Relaxed crystal structures

Pd2AsTe (P21/c), relaxed in r2SCAN:
{"group": "P2_1/c", "cell": {"a": 8.248, "b": 6.546, "c": 5.889, "beta": 97.22}, "sites": [["Pd", "4e", 0.107, 0.2041, 0.0101], ["Pd", "4e", 0.3191, 0.7188, 0.5708], ["As", "4e", 0.106, 0.5774, 0.8205], ["Te", "4e", 0.3659, 0.0813, 0.7766]]}

Pd2AsTe (P-6m2), relaxed in r2SCAN:
{"group": "P-6m2", "cell": {"a": 3.98, "c": 5.732}, "sites": [["Pd", "2g", 0, 0, 0.2351], ["As", "1c", "1/3", "2/3", 0], ["Te", "1f", "2/3", "1/3", 0.5]]}

Pd8GeTe2 (R3c), relaxed in r2SCAN:
{"group": "R3c", "cell": {"a": 7.604, "c": 43.28}, "sites": [["Pd", "6a", 0, 0, 0], ["Pd", "6a", 0, 0, 0.0651], ["Pd", "6a", 0, 0, 0.2235], ["Pd", "6a", 0, 0, 0.3399], ["Pd", "18b", 0.0049, 0.2598, 0.3954], ["Pd", "18b", 0.0311, 0.3346, 0.4644], ["Pd", "18b", 0.0356, 0.3375, 0.2655], ["Pd", "18b", 0.0968, 0.4259, 0.3318], ["Ge", "6a", 0, 0, 0.1227], ["Ge", "6a", 0, 0, 0.2815], ["Te", "6a", 0, 0, 0.4396], ["Te", "18b", 0.0167, 0.3479, 0.1981]]}

Pd8GeTe2 (R-3c), no spin, relaxed in r2SCAN:
{"group": "R-3c", "cell": {"a": 7.581, "c": 43.674}, "sites": [["Pd", "12c", 0, 0, 0.06], ["Pd", "12c", 0, 0, 0.2165], ["Pd", "36f", 0.0099, 0.2432, 0.1152], ["Pd", "36f", 0.0122, 0.3172, 0.1816], ["Ge", "12c", 0, 0, 0.1582], ["Te", "6b", 0, 0, 0], ["Te", "18e", 0.3114, 0, 0.25]]}

NiPd2Te2 (Ibam), relaxed in r2SCAN:
{"group": "Ibam", "cell": {"a": 6.36, "b": 11.462, "c": 5.123}, "sites": [["Ni", "4a", 0, 0, 0.25], ["Pd", "8j", 0.132, 0.3953, 0], ["Te", "8j", 0.2213, 0.1441, 0]]}

NiPd2Te2 (Ibam), relaxed in PBEsol:
{"group": "Ibam", "cell": {"a": 6.258, "b": 11.284, "c": 5.086}, "sites": [["Ni", "4a", 0, 0, 0.25], ["Pd", "8j", 0.1331, 0.3966, 0], ["Te", "8j", 0.2195, 0.1477, 0]]}
